Relaxed crystal structures

Cu2ICl (I-42d), relaxed in r2SCAN+rVV10:
{"group": "I-42d", "cell": {"a": 5.598, "c": 11.528}, "sites": [["I", "4a", 0, 0, 0], ["Cl", "4b", 0, 0, 0.5], ["Cu", "8d", 0.2888, 0.25, 0.125]]}

K4CuCl3 (Pm-3m), relaxed in r2SCAN+rVV10:
{"group": "Pm-3m", "cell": {"a": 6.32}, "sites": [["Cu", "1a", 0, 0, 0], ["Cl", "3c", 0, 0.5, 0.5], ["K", "3d", 0.5, 0, 0], ["K", "1b", 0.5, 0.5, 0.5]]}

Cu2ICl (P-3m1), relaxed in r2SCAN+rVV10:
{"group": "P-3m1", "cell": {"a": 3.982, "c": 12.944}, "sites": [["I", "2d", "1/3", "2/3", 0.1508], ["Cu", "2d", "1/3", "2/3", 0.9503], ["Cl", "2d", "1/3", "2/3", 0.609], ["Cu", "2d", "1/3", "2/3", 0.391]]}

Li4CuCl3 (Pm-3m), relaxed in r2SCAN+rVV10:
{"group": "Pm-3m", "cell": {"a": 5.136}, "sites": [["Cu", "1a", 0, 0, 0], ["Cl", "3c", 0, 0.5, 0.5], ["Li", "3d", 0.5, 0, 0], ["Li", "1b", 0.5, 0.5, 0.5]]}
